Relaxed structures: Ti2AlC on AlGaSb2(110)

The contact is strained to fit the semiconductor's face, in one or more orientations, and the learned potential PET-MAD chose the terminations. DFT then relaxed each cell, with the semiconductor's middle held.

A periodic cell with two interfaces (Al36C30Ga20Sb35Ti60), relaxed in r2SCAN:
181
Lattice="0 6.1521 0 -13.0747 0 0 1.2999 -2.2321 42.8021" pbc="T T T"
Ga -8.716 0 1.09
Ga -4.358 0 1.09
Ga 0 0 1.09
Sb -10.896 1.532 1.09
Sb -6.537 1.532 1.09
Sb -2.179 1.532 1.09
Al -10.896 3.076 3.269
Al -6.537 3.076 3.269
Al -2.179 3.076 3.269
Sb -8.717 4.62 3.269
Sb -4.358 4.62 3.269
Sb 0 4.62 3.269
Ga -8.716 0 5.448
Ga -4.358 0 5.448
Ga 0 0 5.448
Sb -10.896 1.532 5.448
Sb -6.537 1.532 5.448
Sb -2.179 1.532 5.448
Al -10.85 3.268 7.514
Sb -8.55 4.613 7.544
Al -6.483 2.984 7.641
Sb -0.097 4.55 7.586
Sb -4.349 4.609 7.618
Al -2.238 2.972 7.658
Sb -3.364 1.902 9.938
Sb -10.796 0.075 10.094
Sb -0.392 1.663 10.083
Sb -6.574 1.764 10.095
Al -3.238 5.325 10.085
Sb -10.399 3.068 10.179
Ga -0.612 4.86 10.213
Ga -8.169 5.226 10.171
Ga -5.711 4.49 10.366
Ti -12.502 -0.118 12.4
Ti -7.268 0.421 12.423
Ti -2.064 1.049 12.379
Ti -4.692 2.345 12.4
Ti -12.49 2.96 12.377
Ti -7.258 3.54 12.374
Ti -2.047 4.16 12.365
Ti -9.857 4.778 12.422
Ti -9.877 1.665 12.46
Ti -4.653 5.408 12.497
C -1.177 -0.376 13.528
C -3.787 0.89 13.548
C -11.62 1.498 13.536
C -1.172 2.7 13.513
C -3.778 3.937 13.546
C -11.616 4.57 13.525
C -8.994 0.224 13.575
C -6.406 2.093 13.567
C -8.999 3.311 13.553
C -6.4 5.152 13.595
Ti -2.897 -0.575 14.71
Ti -10.759 0.031 14.71
Ti -5.519 0.658 14.734
Ti -0.285 1.262 14.683
Ti -8.13 1.87 14.711
Ti -2.897 2.493 14.687
Ti -10.762 3.117 14.707
Ti -5.514 3.707 14.734
Ti -0.296 4.334 14.681
Ti -8.136 4.925 14.725
Al -12.482 -0.295 16.972
Al -7.249 0.323 16.991
Al -2.003 0.962 16.976
Al -9.863 1.569 16.983
Al -4.613 2.185 16.99
Al -12.48 2.788 16.971
Al -7.244 3.389 16.994
Al -2.012 4.03 16.974
Al -9.861 4.644 16.985
Al -4.623 5.254 16.99
Ti -2.897 -0.594 19.261
Ti -10.741 0.018 19.263
Ti -5.513 0.637 19.263
Ti -0.283 1.248 19.261
Ti -8.127 1.861 19.269
Ti -2.896 2.483 19.265
Ti -10.742 3.095 19.262
Ti -5.512 3.71 19.263
Ti -0.284 4.322 19.261
Ti -8.128 4.939 19.264
C -6.389 -0.994 20.415
C -1.16 -0.381 20.411
C -9.004 0.233 20.417
C -3.774 0.852 20.415
C -11.619 1.465 20.412
C -6.388 2.082 20.419
C -1.16 2.695 20.415
C -9.004 3.31 20.416
C -3.773 3.929 20.414
C -11.62 4.54 20.412
Ti -4.65 -0.778 21.563
Ti 0.577 -0.165 21.558
Ti -7.264 0.452 21.567
Ti -2.036 1.065 21.566
Ti -9.881 1.68 21.566
Ti -4.65 2.299 21.566
Ti 0.577 2.91 21.563
Ti -7.265 3.529 21.567
Ti -2.037 4.143 21.565
Ti -9.882 4.757 21.564
Al -8.154 -1.088 23.843
Al -10.778 0.129 23.839
Al -5.526 0.755 23.849
Al -0.304 1.356 23.845
Al -8.137 1.993 23.842
Al -2.914 2.602 23.847
Al -10.768 3.217 23.836
Al -5.521 3.841 23.848
Al -0.308 4.449 23.844
Al -2.933 -0.486 23.851
Ti 0.572 -0.181 26.132
Ti -7.256 0.441 26.115
Ti -2.042 1.034 26.123
Ti -9.887 1.671 26.094
Ti -4.644 2.297 26.131
Ti 0.586 2.919 26.11
Ti -7.243 3.552 26.108
Ti -2.037 4.152 26.127
Ti -9.893 4.748 26.106
Ti -4.655 -0.779 26.153
C -9.012 0.216 27.246
C -1.154 2.694 27.245
C -6.386 -0.977 27.317
C -1.159 -0.395 27.289
C -3.781 0.823 27.314
C -11.617 1.465 27.254
C -6.376 2.1 27.26
C -8.994 3.319 27.252
C -3.78 3.922 27.305
C -11.627 4.528 27.305
Ti -8.115 1.862 28.32
Ti -2.877 2.447 28.348
Ti -8.149 -1.225 28.419
Ti -10.723 0.019 28.391
Ti -0.26 1.273 28.387
Ti -10.727 3.064 28.405
Ti -0.304 4.29 28.448
Ti -2.895 -0.634 28.474
Ti -5.508 0.672 28.454
Ti -5.549 3.717 28.468
Ga -9.615 1.369 30.457
Sb -1.022 -0.102 30.65
Ga -4.493 2.356 30.555
Ga 0.856 2.799 30.587
Ga -7.358 3.141 30.564
Ga -1.843 3.358 30.568
Sb -9.819 -1.439 30.77
Sb -4.736 -0.85 30.756
Al -5.169 0.79 32.876
Al -9.553 0.896 32.928
Sb -2.955 2.455 32.963
Sb -7.311 2.359 33.105
Al -0.905 0.752 33.154
Sb -11.843 2.276 33.163
Sb -9.569 -0.684 35.116
Sb -5.216 -0.643 35.155
Ga -3.131 3.927 35.211
Ga -11.752 3.952 35.2
Ga -7.369 3.959 35.2
Sb -0.918 -0.794 35.257
Al -9.596 0.844 37.354
Al -5.237 0.844 37.354
Al -0.879 0.844 37.354
Sb -11.775 2.388 37.354
Sb -7.417 2.388 37.354
Sb -3.058 2.388 37.354
Sb -9.596 -0.7 39.533
Sb -5.237 -0.7 39.533
Sb -0.879 -0.7 39.533
Ga -11.775 3.92 39.533
Ga -7.417 3.92 39.533
Ga -3.058 3.92 39.533
Al -9.596 0.844 41.712
Al -5.237 0.844 41.712
Al -0.879 0.844 41.712
Sb -11.775 2.388 41.712
Sb -7.417 2.388 41.712
Sb -3.058 2.388 41.712
